Relaxed structures: amorphous SiO2/HfO2 with an oxide layer of 50% Be and 50% Ta

Each slab has the added oxide between SiO2 below and HfO2 above. Learned potentials melted, quenched and relaxed it. DFT then relaxed only its middle, for up to 12 steps.

A slab (Be4Hf24O110Si24Ta4), relaxed in r2SCAN:
166
Lattice="10.5 0 0 0 10.5 0 0 0 29" pbc="T T F"
O 7.79 6.24 5.476
O 4.939 6.402 5.528
O 10.41 6.859 5.466
O 6.233 4.165 5.701
O 9.533 4.225 5.806
O 0.733 9.463 5.838
O 2.525 7.428 5.851
O 2.498 0.951 6.016
Si 6.339 5.727 6.031
O 10.414 1.648 6.123
O 7.831 2.153 6.098
Si 9.263 5.832 6.059
Si 0.988 7.881 6.187
O 5.089 1.95 6.26
Si 1.001 0.464 6.464
Si 9.294 2.764 6.532
Si 6.422 2.822 6.569
Si 3.802 6.824 6.643
Si 3.625 1.691 6.928
O 2.949 3.075 7.414
O 6.349 5.993 7.638
O 4.55 7.909 7.608
O 3.467 5.588 7.676
O 9.305 6.053 7.683
O 0.857 7.606 7.789
O 1.061 4.887 8.026
O 0.977 0.293 8.07
O 7.126 8.416 8.113
O 3.947 0.714 8.161
O 9.174 3.035 8.156
O 6.599 3.22 8.156
Si 2.572 4.368 8.289
Si 5.906 7.375 8.343
Si 0.24 6.236 8.419
O 9.079 9.995 8.801
O 6.504 0.295 8.906
Si 7.905 3.385 9.133
Si 7.565 9.588 9.132
Si 0.084 10.341 9.333
Si 4.942 0.572 9.488
O 2.784 4.01 9.8
O 8.217 4.783 9.913
O 5.763 7.075 9.914
O 0.176 6.451 9.986
O 0.944 9.131 9.999
O 7.635 2.356 10.353
O 10.457 0.966 10.518
O 4.535 1.795 10.498
O 4.737 9.824 10.543
O 7.526 8.931 10.627
Si 6.678 7.636 11.127
Si 2.445 3.989 11.362
Si 1.637 8.921 11.44
Si 8.371 5.153 11.493
Si 0.534 6.282 11.55
O 1.468 2.713 11.693
O 1.88 5.435 11.736
O 3.103 8.322 11.742
O 7.625 6.537 11.77
Si 0.846 1.236 11.858
Si 7.448 2.462 11.969
Si 4.495 9.117 11.997
O 1.831 10.434 11.971
Si 4.453 2.293 12.085
O 3.861 3.802 12.084
O 9.842 5.38 12.101
O 0.687 7.788 12.152
O 5.649 8.016 12.292
O 7.81 3.979 12.415
O 5.97 2.285 12.546
O 8.303 1.37 12.651
O 3.59 1.551 13.211
O 0.161 0.974 13.324
Be 9.147 0.47 13.403
O 4.691 9.868 13.441
O 8.619 9.606 13.945
O 1.05 5.827 14.178
Be 4.289 0.68 14.282
O 3.718 7.711 14.743
O 0.967 8.829 14.731
O 1.349 2.821 14.824
O 9.191 6.991 14.797
O 6.593 4.174 15.041
Hf 1.373 0.86 15.144
Ta 1.973 7.16 15.093
Hf 5.305 8.728 15.143
O 5.718 1.064 15.165
Ta 9.573 8.736 15.229
O 6.606 7.347 15.302
O 3.267 0.194 15.548
Ta 0.955 4.437 15.573
Hf 7.86 5.715 15.602
O 9.633 4.526 15.726
O 2.902 5.381 15.706
O 10.088 0.2 15.853
Ta 6.216 2.654 16.019
O 1.235 6.962 16.782
O 7.76 2.746 17.016
O 4.745 3.335 17.091
O 8.998 8.687 17.105
O 4.79 8.899 17.106
O 1.452 1.315 17.175
O 1.583 4.078 17.385
O 7.95 5.9 17.537
Hf 3.517 5.106 17.57
O 1.537 9.352 17.64
Hf 3.281 10.36 17.666
O 5.325 5.919 17.755
Hf 10.184 10.457 17.885
O 5.675 0.95 18.066
O 8.261 0.645 18.385
Be 6.868 0.021 18.469
Be 6.696 5.477 18.492
Hf 1.46 2.663 18.835
O 3.137 6.682 18.769
Hf 1.347 7.686 18.843
Hf 8.627 2.644 18.91
Hf 8.562 7.523 18.892
Hf 5.079 7.724 18.89
O 3.208 1.408 18.992
Hf 4.909 2.511 18.986
O 10.255 6.581 19.063
O 10.387 1.44 19.188
O 6.71 9.172 19.223
O 6.745 3.819 19.279
O 10.197 3.832 19.317
O 3.323 3.912 19.317
O 10.181 9.086 19.397
O 3.48 9.165 19.355
O 6.788 6.654 19.531
O 1.519 2.714 21.003
O 5.017 2.713 21.003
O 8.518 2.713 21.004
O 1.516 7.963 21.004
O 5.018 7.963 21.006
O 8.518 7.963 21.006
O 1.521 5.239 21.196
O 5.017 5.238 21.199
O 8.519 5.237 21.202
O 1.519 10.489 21.199
O 5.02 10.488 21.198
O 8.518 10.487 21.203
Hf 3.269 4.124 21.488
Hf 6.767 4.125 21.488
Hf 10.27 4.125 21.487
Hf 3.268 9.375 21.488
Hf 6.768 9.374 21.492
Hf 10.268 9.374 21.49
Hf 1.52 1.461 22.586
Hf 5.019 1.459 22.586
Hf 8.518 1.46 22.588
Hf 1.52 6.709 22.586
Hf 5.018 6.709 22.588
Hf 8.519 6.709 22.588
O 3.27 0.312 23.012
O 6.768 0.312 23.017
O 10.269 0.312 23.013
O 3.268 2.752 22.959
O 6.764 2.751 22.958
O 10.269 2.751 22.957
O 3.269 5.561 23.015
O 6.767 5.562 23.012
O 10.271 5.559 23.012
O 3.264 8.002 22.958
O 6.768 8.002 22.963
O 10.268 7.999 22.961

A slab (Be4Hf24O110Si24Ta4), relaxed in r2SCAN:
166
Lattice="10.5 0 0 0 10.5 0 0 0 29" pbc="T T F"
O 7.074 5.351 5.425
O 8.519 3.264 5.496
O 4.987 6.878 5.585
O 9.658 9.838 5.617
O 0.181 1.954 5.765
O 0.359 4.674 5.777
O 10.15 7.222 5.788
O 5.812 2.971 5.864
O 3.707 4.437 5.9
O 2.232 6.563 5.855
O 7.643 7.976 5.866
Si 7.146 3.866 6.094
Si 6.57 6.749 6.076
Si 9.993 3.36 6.188
Si 3.713 6.039 6.248
Si 9.18 8.419 6.293
Si 0.029 0.477 6.416
Si 0.732 6.16 6.357
O 3.584 1.677 6.508
Si 4.358 3.107 6.597
O 1.559 10.446 6.625
Si 2.772 0.63 7.467
O 7.267 3.893 7.718
O 6.54 6.491 7.664
O 9.819 3.483 7.799
O 9.779 0.637 7.861
O 3.912 6.239 7.852
O 9.44 8.628 7.912
O 0.684 6.24 7.987
O 3.672 9.899 8.069
O 4.418 3.445 8.168
O 2.139 1.494 8.695
Si 8.556 4.02 8.673
Si 5.299 6.483 8.676
Si 9.726 9.904 8.937
O 8.817 5.601 8.996
O 5.21 7.973 9.328
Si 10.281 6.219 9.383
Si 4.224 9.259 9.442
O 0.702 9.817 9.578
Si 4.744 3.654 9.717
O 5.292 5.214 9.782
O 5.033 0.033 10.037
O 8.788 3.344 10.146
O 8.626 10.19 10.073
Si 2.202 1.972 10.232
O 5.864 2.56 10.294
O 0.455 5.013 10.276
O 10.075 7.449 10.381
O 3.016 8.797 10.405
O 3.362 3.128 10.474
O 0.745 2.479 10.631
Si 10.242 3.69 10.839
Si 1.707 9.672 10.863
Si 5.613 1.133 11.036
O 2.374 0.648 11.147
Be 10.157 8.248 11.681
Si 8.401 10.402 11.659
O 6.772 0.177 11.795
O 0.904 9.029 12.061
O 9.011 1.254 12.271
O 4.733 1.318 12.373
O 10.069 3.888 12.459
O 8.822 9.033 12.454
Be 4.263 2.544 13.29
O 5.046 3.86 13.384
O 0.181 6.406 13.621
Hf 5.316 10.098 13.582
Si 0.164 4.78 13.747
Hf 9.192 2.105 14.043
Be 8.354 8.896 14.041
O 6.738 8.727 14.133
O 3.172 2.104 14.218
O 1.582 4.159 14.199
O 3.707 9.366 14.331
Si 5.389 4.816 14.601
O 5.986 0.873 14.742
O 0.536 1.77 14.694
O 9.545 4.188 14.736
O 9.03 0.122 14.821
O 6.963 5.35 14.752
O 4.742 6.325 14.762
Si 1.901 2.711 14.934
Si 0.012 7.314 15.027
O 8.956 7.8 15.03
O 7.696 2.807 15.217
O 0.944 8.657 15.243
Be 8.121 4.399 15.384
Hf 6.264 7.267 15.555
O 5.113 3.96 16.009
O 0.55 6.212 16.117
Hf 2.913 9.095 16.118
Ta 10.414 0.018 16.167
Hf 6.11 2.115 16.245
O 1.826 0.249 16.399
O 2.064 2.844 16.539
O 5.094 8.701 16.519
O 4.48 1.071 16.943
O 8.369 4.904 16.876
O 3.218 5.289 17.191
O 9.996 1.464 17.292
O 6.12 6.348 17.426
O 2.338 7.645 17.503
O 9.98 9.31 17.488
O 6.934 0.818 17.615
Ta 1.532 5.836 17.747
Hf 2.774 1.575 17.904
O 6.3 3.35 18.094
Ta 4.781 4.595 18.061
Hf 5.347 10.025 18.106
O 3.274 9.899 18.21
O 0.399 4.183 18.404
O 10.163 6.705 18.438
Ta 9.122 4.995 18.474
O 3.75 3.206 18.688
O 7.729 8.667 18.928
Hf 10.19 2.077 19.197
Hf 6.479 7.191 19.249
Hf 6.958 1.919 19.335
Hf 9.772 8.457 19.262
O 8.576 3.378 19.378
O 4.928 8.448 19.417
O 1.471 1.317 19.477
Hf 2.812 8.208 19.456
O 1.907 6.248 19.588
O 5.286 0.795 19.717
O 5.018 5.628 19.669
O 8.654 0.815 19.758
O 8.129 6.012 19.763
O 1.107 9.039 19.774
O 3.192 2.056 21.398
O 6.697 2.052 21.398
O 10.195 2.055 21.401
O 3.192 7.306 21.4
O 6.697 7.303 21.395
O 10.198 7.304 21.395
O 3.196 4.777 21.594
O 6.696 4.775 21.588
O 10.196 4.775 21.597
O 3.195 10.028 21.597
O 6.697 10.024 21.591
O 10.195 10.027 21.592
Hf 1.444 0.642 21.884
Hf 4.946 0.64 21.88
Hf 8.446 0.642 21.882
Hf 1.446 5.892 21.883
Hf 4.946 5.891 21.879
Hf 8.446 5.89 21.878
Hf 3.196 3.304 22.983
Hf 6.695 3.305 22.981
Hf 10.195 3.304 22.987
Hf 3.194 8.555 22.985
Hf 6.696 8.553 22.981
Hf 10.195 8.553 22.981
O 1.445 2.01 23.358
O 4.945 2.008 23.352
O 8.446 2.009 23.357
O 4.947 4.45 23.406
O 1.446 4.452 23.411
O 8.442 4.452 23.408
O 1.443 7.259 23.358
O 4.947 7.257 23.353
O 8.447 7.259 23.351
O 1.442 9.702 23.409
O 4.946 9.699 23.407
O 8.444 9.701 23.408

A slab (Be4Hf24O110Si24Ta4), relaxed in r2SCAN:
166
Lattice="10.5 0 0 0 10.5 0 0 0 29" pbc="T T F"
O 1.726 0.815 5.468
O 8.563 4.352 5.522
O 8.873 7.211 5.602
O 9.904 9.843 5.59
O 4.494 1.259 5.667
O 7.326 1.817 5.793
O 9.898 2.016 5.827
O 2.766 3.223 5.85
Si 0.227 0.651 6.131
O 5.592 3.574 6.074
O 6.58 5.995 6.131
Si 2.967 1.622 6.161
Si 8.563 2.838 6.208
Si 8.208 5.837 6.178
Si 5.797 2.002 6.335
O 1.761 5.754 6.354
Si 9.53 8.482 6.417
Si 2.728 4.519 6.803
Si 5.654 4.928 6.939
O 0.451 7.987 6.971
O 4.114 5.325 7.065
Si 1.43 6.865 7.505
O 8.553 8.902 7.631
O 0.432 0.506 7.746
O 8.64 5.703 7.749
O 2.876 1.287 7.755
O 8.455 3.114 7.822
O 5.712 1.647 7.906
O 2.737 7.598 8.136
O 2.188 3.916 8.219
O 6.353 4.644 8.385
Si 7.969 4.474 8.596
Si 1.719 0.686 8.73
O 0.811 6.047 8.757
O 6.681 10.021 9.048
Si 8.082 9.222 9.128
Si 6.09 0.98 9.324
Si 1.636 4.827 9.415
O 1.902 9.741 9.457
Si 2.743 8.331 9.581
O 9.011 10.358 9.867
O 4.228 8.74 10.026
O 1.521 1.466 10.134
O 7.236 1.817 10.101
O 0.536 3.934 10.127
O 8.423 4.542 10.12
O 7.933 8.01 10.162
O 4.897 0.742 10.396
O 2.868 5.265 10.366
Si 8.456 1.047 10.848
O 1.95 7.583 10.782
Si 0.645 2.578 10.96
O 9.647 2.083 11.068
Si 4.38 9.911 11.187
Be 1.662 10.401 11.272
Si 2.595 6.314 11.602
Si 8.668 4.862 11.694
Si 7.857 7.61 11.764
O 8.955 6.441 11.872
O 3.001 10.236 11.872
O 6.41 6.928 12.022
O 0.319 10.255 11.961
O 8.024 0.579 12.347
O 1.476 2.859 12.297
O 3.878 6.9 12.32
O 5.405 9.235 12.308
O 7.425 4.225 12.489
O 9.871 4.242 12.607
O 1.619 5.531 12.591
Si 5.217 7.58 12.899
O 8.026 8.799 12.853
Si 0.914 4.171 13.122
Be 6.835 9.948 13.082
Ta 9.74 10.323 13.421
O 10.344 8.834 14.318
O 0.075 1.085 14.427
Ta 7.585 4.066 14.392
O 6.2 10.495 14.394
O 5.255 7.483 14.47
O 7.63 2.168 14.602
O 0.998 3.865 14.669
O 7.402 5.962 14.722
O 2.828 9.172 14.838
O 5.754 4.116 14.883
O 3.285 1.971 14.987
O 1.628 6.487 15.071
Ta 1.32 8.243 15.412
Si 6.91 1.007 15.499
O 9.081 4.241 15.62
Hf 4.121 0.018 15.744
Hf 1.403 1.989 15.889
Ta 5.927 6.154 15.926
Hf 4.283 3.345 16.112
O 5.575 1.675 16.204
O 4.094 5.41 16.247
Hf 0.454 5.253 16.298
O 7.993 0.23 16.376
O 9.881 7.037 16.452
O 2.524 0.57 16.884
O 2.16 3.66 16.874
O 6.898 7.427 16.953
Be 8.863 3.744 17.107
Be 8.471 7.178 17.135
O 5.175 9.755 17.123
O 1.319 8.762 17.173
O 6.559 4.964 17.314
O 0.1 1.608 17.357
O 7.875 2.699 17.543
O 1.488 6.23 17.757
O 10.081 4.272 17.885
O 4.509 3.438 18.14
Hf 8.899 0.763 18.191
Hf 3.16 5.224 18.305
O 8.693 6.906 18.639
Hf 0.117 7.62 18.648
O 9.922 9.577 18.571
O 4.622 6.456 18.703
Hf 6.414 3.204 18.809
Hf 1.796 10.211 18.762
Hf 6.58 6.587 19.054
Hf 5.55 10.013 19.154
O 3.659 10.076 19.168
O 6.723 1.173 19.295
Hf 0.487 3.001 19.293
O 1.741 1.501 19.643
O 9.38 1.93 19.645
O 6.726 8.493 19.649
O 1.925 4.539 19.693
O 1.61 8.401 19.702
O 7.094 4.776 19.766
O 0.467 3.136 21.355
O 5.717 3.136 21.361
O 0.465 6.637 21.356
O 5.714 6.638 21.361
O 0.464 10.136 21.356
O 5.713 10.137 21.362
O 2.996 3.137 21.554
O 8.244 3.137 21.558
O 2.993 6.636 21.555
O 8.242 6.64 21.559
O 2.992 10.137 21.555
O 8.242 10.138 21.558
Hf 1.881 1.387 21.839
Hf 7.131 1.388 21.846
Hf 1.883 4.885 21.839
Hf 7.132 4.888 21.845
Hf 1.88 8.386 21.839
Hf 7.129 8.388 21.848
Hf 4.467 3.135 22.945
Hf 9.72 3.137 22.943
Hf 4.465 6.635 22.945
Hf 9.718 6.637 22.942
Hf 4.464 10.136 22.946
Hf 9.718 10.136 22.942
O 0.513 1.388 23.31
O 5.762 1.386 23.318
O 0.514 4.885 23.31
O 5.762 4.886 23.315
O 0.513 8.387 23.313
O 5.761 8.387 23.32
O 3.32 1.387 23.368
O 8.572 1.388 23.371
O 3.321 4.887 23.369
O 8.574 4.889 23.37
O 3.32 8.387 23.367
O 8.573 8.389 23.371

A slab (Be4Hf24O110Si24Ta4), relaxed in r2SCAN:
166
Lattice="10.5 0 0 0 10.5 0 0 0 29" pbc="T T F"
O 9.453 1.031 5.495
O 2.692 1.472 5.508
O 0.976 9.902 5.487
O 3.265 4.152 5.73
O 9.105 8.671 5.694
O 3.424 9.337 5.68
O 4.354 6.725 5.753
O 8.498 3.562 5.877
Si 9.963 10.041 6.006
O 0.69 3.065 6.125
Si 2.359 10.477 6.102
O 5.934 4.643 6.165
O 8.193 6.123 6.22
Si 9.647 2.476 6.29
Si 2.338 2.895 6.258
Si 4.397 5.188 6.368
Si 4.208 8.184 6.5
Si 7.524 4.675 6.605
Si 8.807 7.499 6.827
O 5.645 8.907 6.779
O 9.979 10.101 7.629
O 2.252 0.192 7.734
O 10.143 7.243 7.69
O 2.799 2.696 7.814
O 9.347 2.107 7.853
O 3.961 5.355 7.936
O 3.351 7.867 7.853
O 7.769 8.031 7.934
O 7.481 0.161 7.98
Si 6.704 9.219 7.964
O 7.533 4.379 8.191
Si 9.003 0.622 8.41
Si 2.952 1.328 8.679
Si 3.072 6.487 8.689
O 1.5 6.109 8.822
O 4.458 0.77 8.943
Si 0.011 6.565 9.09
O 9.706 5.219 9.329
O 5.983 9.248 9.437
Si 8.23 4.652 9.628
O 9.07 0.697 10.002
O 2.088 1.295 10.046
Si 5.282 0.043 10.111
O 3.676 6.467 10.22
O 8.493 3.264 10.402
O 10.392 7.538 10.367
O 7.411 5.693 10.501
O 6.239 1.172 10.782
Si 9.077 1.936 11.071
O 4.237 10.015 11.232
Si 1.215 0.833 11.326
O 0.497 9.877 11.25
O 0.118 1.991 11.589
O 3.293 4.14 11.636
Si 3.817 5.651 11.615
Be 6.746 6.066 11.743
Si 10.432 8.44 11.685
O 5.359 5.564 12.222
Si 6.493 1.646 12.334
O 8.17 1.64 12.353
O 8.96 8.422 12.393
Si 3.779 0.292 12.572
O 2.208 0.688 12.596
O 4.497 1.763 12.596
Be 3.885 3.212 12.684
O 3.185 6.638 12.764
O 0.888 7.816 12.842
O 6.412 3.224 12.912
O 7.282 6.459 13.185
O 6.326 0.31 13.264
Si 2.02 7.149 13.725
Si 8.282 7.674 13.666
O 4.046 9.688 13.733
O 4.15 3.967 14.073
Ta 6.117 4.702 14.066
O 7.39 8.742 14.506
O 1.667 5.768 14.604
Si 6.918 10.283 14.645
O 8.035 4.518 14.683
O 9.381 7.036 14.668
O 2.533 8.083 14.957
O 8.07 0.791 15.145
O 5.056 5.878 15.31
Ta 3.223 5.051 15.448
O 2.929 0.719 15.497
Ta 3.618 9.552 15.563
Hf 8.25 2.674 15.747
O 6.193 3.348 15.684
O 5.66 10.289 15.734
O 10.141 3.621 15.837
Hf 9.279 5.56 15.928
O 2.569 3.422 16.181
Be 3.07 1.928 16.431
O 2.988 5.709 17.222
O 7.957 6.391 17.209
O 4.575 8.68 17.225
O 8.111 3.962 17.349
O 2.163 9.413 17.305
O 9.944 1.557 17.437
O 4.512 1.792 17.38
O 7.207 1.617 17.518
O 1.903 1.612 17.646
Hf 0.657 3.364 17.62
O 10.057 8.975 17.561
O 0.067 5.46 17.679
O 7.152 8.897 17.681
Hf 5.912 0 17.836
Hf 5.976 3.342 17.755
Hf 6.042 7.141 17.765
O 5.456 5.236 17.929
Ta 0.575 10.473 17.996
Be 0.529 6.605 18.705
Hf 8.584 5.241 18.999
Hf 3.203 8.729 18.954
Hf 3.322 1.811 19.119
Hf 8.569 1.812 19.096
Hf 3.617 5.293 19.079
Hf 8.643 8.717 19.058
O 9.826 3.468 19.229
O 4.506 7.167 19.241
O 4.378 10.457 19.191
O 4.524 3.418 19.307
O 2.029 3.65 19.291
O 1.878 7.008 19.383
O 9.714 6.987 19.407
O 9.733 0.049 19.454
O 7.163 0.104 19.527
O 7.195 3.482 19.538
O 7.165 6.976 19.501
O 1.806 10.425 19.549
O 3.053 1.776 21.163
O 8.304 1.776 21.165
O 3.053 5.27 21.162
O 8.303 5.272 21.166
O 3.052 8.775 21.159
O 8.301 8.774 21.164
O 0.525 1.779 21.36
O 5.775 1.771 21.353
O 0.523 5.274 21.357
O 5.775 5.268 21.358
O 0.524 8.775 21.359
O 5.774 8.77 21.356
Hf 1.64 0.026 21.645
Hf 6.89 0.021 21.646
Hf 1.643 3.527 21.648
Hf 6.893 3.52 21.646
Hf 1.638 7.024 21.643
Hf 6.889 7.02 21.647
Hf 4.307 1.77 22.747
Hf 4.304 5.268 22.747
Hf 4.302 8.769 22.744
Hf 9.552 8.773 22.749
Hf 9.556 1.775 22.75
Hf 9.555 5.272 22.75
O 3.009 0.021 23.119
O 8.259 0.024 23.121
O 3.012 3.524 23.123
O 8.261 3.524 23.123
O 3.008 7.025 23.114
O 8.257 7.027 23.122
O 0.201 0.025 23.171
O 5.451 0.02 23.168
O 0.204 3.526 23.176
O 5.454 3.517 23.172
O 0.2 7.022 23.172
O 5.449 7.018 23.171

A slab (Be4Hf24O110Si24Ta4), relaxed in r2SCAN:
166
Lattice="10.5 0 0 0 10.5 0 0 0 29" pbc="T T F"
O 9.097 1.572 5.379
O 8.231 4.339 5.467
O 7.171 6.848 5.469
O 8.261 9.441 5.524
O 0.413 10.182 5.768
Si 9.341 0.075 6.03
O 5.529 4.785 6.139
Si 7.1 5.345 6.149
O 3.192 10.084 6.12
Si 8.939 3.014 6.171
Si 7.196 8.347 6.157
O 5.653 8.899 6.174
O 5.599 0.946 6.353
O 2.897 3.779 6.592
O 10.487 3.394 6.682
Si 4.717 10.113 6.74
Si 1.708 10.411 6.752
O 1.726 1.472 7.19
O 7.702 2.66 7.194
Si 4.393 4.19 7.198
Si 1.526 3.075 7.256
Si 6.295 1.896 7.491
O 9.164 0.213 7.648
O 7.541 5.536 7.709
O 7.702 8.119 7.686
O 5.116 2.912 7.893
O 1.435 9.415 8.008
O 4.487 10.1 8.349
O 4.138 5.215 8.43
O 6.744 0.899 8.683
Si 7.386 6.855 8.653
O 1.603 3.578 8.789
Si 8.28 0.438 8.968
O 5.848 6.997 9.152
Si 1.524 9.976 9.581
O 1.621 1.07 9.688
Si 4.601 6.086 9.698
O 8.575 6.706 9.73
O 8.8 1.701 9.886
Si 4.444 10.154 9.931
O 8.093 9.687 10.024
Si 1.67 2.646 10.127
O 3.4 6.936 10.226
O 2.966 9.438 10.248
O 4.546 1.152 10.465
O 0.393 9.393 10.558
O 5.573 9.319 10.69
O 2.969 2.984 11.021
O 6.994 3.486 10.956
O 5.117 5.19 10.954
Be 2.8 7.97 11.045
O 0.462 2.865 11.109
Si 7.938 2.183 11.198
Si 7.011 9.843 11.247
Si 8.901 6.335 11.27
O 9.807 5.041 11.537
O 7.049 0.913 11.658
Si 3.817 1.817 11.765
Si 6.424 4.77 11.761
O 7.445 6.016 11.887
O 9.642 7.572 11.964
Si 0.382 8.6 12.015
O 1.838 7.986 12.189
Si 10.172 3.634 12.262
O 8.858 2.667 12.426
O 2.985 0.671 12.481
O 7.152 9.04 12.634
O 4.817 2.506 12.85
O 0.039 9.538 13.297
O 6.087 4.616 13.375
O 0.358 3.726 13.69
Be 3.197 10.272 13.655
O 4.49 9.395 13.866
Be 5.67 5.815 14.339
Ta 6.233 9.23 14.326
O 6.659 0.554 14.607
Ta 4.918 3.338 14.585
O 6.425 7.101 14.639
O 9.267 0.766 14.745
Si 9.81 9.743 14.704
O 2.338 0.109 14.901
Be 10.264 3.147 14.926
O 8.476 8.804 14.914
O 3.303 2.589 15.135
O 8.688 3.211 15.217
O 4.627 5.071 15.207
Ta 7.885 1.663 15.668
O 6.017 2.667 16.008
O 9.432 6.058 16.025
Hf 7.912 7.27 16.035
O 0.621 2.425 16.088
O 0.16 9.535 16.056
Ta 2.29 1.357 16.194
O 6.195 9.064 16.345
O 3.495 0.062 17.351
O 8.62 1.279 17.416
O 3.157 2.504 17.717
O 9.108 7.933 17.695
O 9.192 4.175 17.831
Hf 10.304 5.972 17.78
O 6.788 6.962 17.771
O 1.081 0.774 17.937
O 1.137 4.398 17.989
O 6.462 4.515 18.024
O 1.213 7.64 17.973
Hf 0.114 9.374 18.023
Hf 5.135 9.531 17.989
O 6.022 0.898 18.141
Hf 10.482 2.637 18.122
Hf 5.197 2.826 18.252
Si 5.56 5.995 18.502
O 4.476 7.367 18.484
O 4.274 4.899 18.67
Hf 2.737 0.835 19.338
Hf 7.768 0.83 19.329
Hf 2.577 4.129 19.402
Hf 7.979 4.251 19.412
Hf 2.646 7.836 19.441
Hf 7.926 7.812 19.383
O 9.062 9.723 19.367
O 9.11 6.077 19.501
O 9.075 2.428 19.644
O 3.831 9.604 19.636
O 6.557 9.383 19.67
O 1.286 2.504 19.825
O 6.589 2.649 19.831
O 1.337 9.482 19.802
O 3.974 2.429 19.895
O 1.795 6.01 19.924
O 6.444 6.095 19.939
O 2.49 0.769 21.516
O 7.742 0.777 21.523
O 2.493 4.273 21.517
O 7.743 4.267 21.522
O 2.492 7.771 21.521
O 7.742 7.771 21.521
O 5.215 0.772 21.712
O 10.463 0.771 21.711
O 5.215 4.27 21.715
O 10.465 4.272 21.713
O 5.216 7.771 21.716
O 10.463 7.772 21.715
Hf 1.079 2.522 21.998
Hf 6.332 2.521 22.008
Hf 1.08 6.022 22.003
Hf 6.329 6.02 22.005
Hf 1.08 9.522 22.002
Hf 6.329 9.523 22.003
Hf 3.743 0.77 23.101
Hf 8.995 0.771 23.106
Hf 3.743 4.269 23.104
Hf 8.995 4.27 23.107
Hf 3.744 7.77 23.105
Hf 8.994 7.771 23.105
O 2.449 2.522 23.471
O 4.89 2.519 23.53
O 7.7 2.524 23.485
O 10.143 2.52 23.526
O 2.449 6.022 23.478
O 4.891 6.02 23.529
O 7.7 6.022 23.478
O 10.141 6.021 23.529
O 2.449 9.525 23.476
O 4.89 9.521 23.527
O 7.699 9.525 23.476
O 10.141 9.521 23.529
